Relaxed structures from a DFT study of TiHF3 adsorbed on Al-terminated Al3Ti(110)

They can include metastable forms and reference structures, such as a clean host or a free molecule. Learned potentials proposed many of the starting structures, and made any amorphous part.

A slab (Al66F3HTi19), relaxed in rev-vdW-DF2 with the first 48 atoms held:
89
Lattice="10.842 0 0 -2.7105 12.9145 0 0 0 22.5" pbc="T T F"
Al 1.355 2.152 6
Al 4.066 2.152 6
Al 6.776 2.152 6
Al 9.487 2.152 6
Al -1.355 6.457 6
Al 1.355 6.457 6
Al 4.066 6.457 6
Al 6.776 6.457 6
Al -1.355 10.762 6
Al 1.355 10.762 6
Al 4.066 10.762 6
Al 6.776 10.762 6
Al 0 0 7.355
Ti 2.711 0 7.355
Al 5.421 0 7.355
Ti 8.132 0 7.355
Ti 0 4.305 7.355
Al 2.71 4.305 7.355
Ti 5.421 4.305 7.355
Al 8.132 4.305 7.355
Al 0 8.61 7.355
Ti 2.711 8.61 7.355
Al 5.421 8.61 7.355
Ti 8.131 8.61 7.355
Al 1.355 2.152 8.71
Al 4.066 2.152 8.71
Al 6.776 2.152 8.71
Al 9.487 2.152 8.71
Al -1.355 6.457 8.71
Al 1.355 6.457 8.71
Al 4.066 6.457 8.71
Al 6.776 6.457 8.71
Al -1.355 10.762 8.71
Al 1.355 10.762 8.71
Al 4.066 10.762 8.71
Al 6.776 10.762 8.71
Ti 0 0 10.066
Al 2.711 0 10.066
Ti 5.421 0 10.066
Al 8.132 0 10.066
Al 0 4.305 10.066
Ti 2.71 4.305 10.066
Al 5.421 4.305 10.066
Ti 8.132 4.305 10.066
Ti 0 8.61 10.066
Al 2.711 8.61 10.066
Ti 5.421 8.61 10.066
Al 8.131 8.61 10.066
Al 1.35 2.155 11.404
Al 4.069 2.152 11.409
Al 6.78 2.16 11.386
Al 9.483 2.159 11.38
Al -1.354 6.463 11.411
Al 1.355 6.457 11.415
Al 4.064 6.45 11.411
Al 6.776 6.457 11.41
Al -1.359 10.759 11.411
Al 1.359 10.761 11.403
Al 4.07 10.756 11.379
Al 6.775 10.757 11.382
Ti 2.708 0.001 12.757
Ti 8.131 0.003 12.759
Ti -0.005 4.287 12.794
Ti 5.421 4.281 12.791
Ti 2.714 8.626 12.793
Ti 8.127 8.634 12.794
Al 5.435 -0.001 12.892
Al 10.827 0.003 12.889
Al 2.709 4.249 13.038
Al 8.128 4.33 12.952
Al 5.42 8.584 12.953
Al 0.001 8.677 13.044
Al 6.795 2.16 14.028
Al 9.443 2.161 14.014
Al 4.103 10.755 14.013
Al 6.741 10.757 14.016
Al 1.286 2.14 14.149
Al 4.116 2.119 14.138
Al -1.35 6.466 14.064
Al 1.353 6.46 14.065
Al 4.06 6.451 14.063
Al 6.775 6.458 14.067
Al 1.429 10.791 14.136
Al -1.421 10.784 14.16
Ti 2.724 0.025 15.389
H 3.941 1.411 15.725
F 1.413 1.443 15.886
F -1.296 11.467 15.878
F 1.342 11.538 15.86

A slab (Al66F3HTi19), relaxed in rev-vdW-DF2 with the first 48 atoms held:
89
Lattice="10.842 0 0 -2.7105 12.9145 0 0 0 22.5" pbc="T T F"
Al 1.355 2.152 6
Al 4.066 2.152 6
Al 6.776 2.152 6
Al 9.487 2.152 6
Al -1.355 6.457 6
Al 1.355 6.457 6
Al 4.066 6.457 6
Al 6.776 6.457 6
Al -1.355 10.762 6
Al 1.355 10.762 6
Al 4.066 10.762 6
Al 6.776 10.762 6
Al 0 0 7.355
Ti 2.711 0 7.355
Al 5.421 0 7.355
Ti 8.132 0 7.355
Ti 0 4.305 7.355
Al 2.71 4.305 7.355
Ti 5.421 4.305 7.355
Al 8.132 4.305 7.355
Al 0 8.61 7.355
Ti 2.711 8.61 7.355
Al 5.421 8.61 7.355
Ti 8.131 8.61 7.355
Al 1.355 2.152 8.71
Al 4.066 2.152 8.71
Al 6.776 2.152 8.71
Al 9.487 2.152 8.71
Al -1.355 6.457 8.71
Al 1.355 6.457 8.71
Al 4.066 6.457 8.71
Al 6.776 6.457 8.71
Al -1.355 10.762 8.71
Al 1.355 10.762 8.71
Al 4.066 10.762 8.71
Al 6.776 10.762 8.71
Ti 0 0 10.066
Al 2.711 0 10.066
Ti 5.421 0 10.066
Al 8.132 0 10.066
Al 0 4.305 10.066
Ti 2.71 4.305 10.066
Al 5.421 4.305 10.066
Ti 8.132 4.305 10.066
Ti 0 8.61 10.066
Al 2.711 8.61 10.066
Ti 5.421 8.61 10.066
Al 8.131 8.61 10.066
Al 1.35 2.156 11.375
Al 4.056 2.168 11.409
Al 6.786 2.165 11.423
Al 9.492 2.151 11.379
Al -1.355 6.459 11.415
Al 1.359 6.459 11.413
Al 4.066 6.458 11.414
Al 6.773 6.455 11.416
Al 4.072 10.748 11.414
Al -1.361 10.763 11.384
Al 1.345 10.751 11.419
Al 6.779 10.76 11.379
Ti 2.695 0.01 12.733
Ti 5.435 12.911 12.741
Al 5.422 0.015 12.806
Ti -0.002 4.304 12.77
Ti 5.419 4.289 12.79
Ti 2.709 8.626 12.783
Ti 8.132 8.614 12.775
Al 0.001 -0.001 12.923
Al 2.706 4.323 12.987
Al 8.131 4.318 12.994
Al 0.004 8.621 13.009
Al 5.42 8.602 12.99
Al 1.332 2.15 14
Al 9.498 2.144 14.003
Al -1.362 10.776 14.016
Al 6.798 10.773 14.007
Al 6.776 6.443 14.074
Al -1.354 6.465 14.072
Al 1.35 6.478 14.069
Al 4.064 6.46 14.072
Al 1.346 10.816 14.141
Al 4.033 2.152 14.153
Al 6.798 2.156 14.184
Al 4.094 10.768 14.168
Ti 2.701 12.893 15.414
H 1.517 11.528 15.758
F 4.096 1.391 15.885
F 6.709 1.465 15.91
F 4.009 11.482 15.918
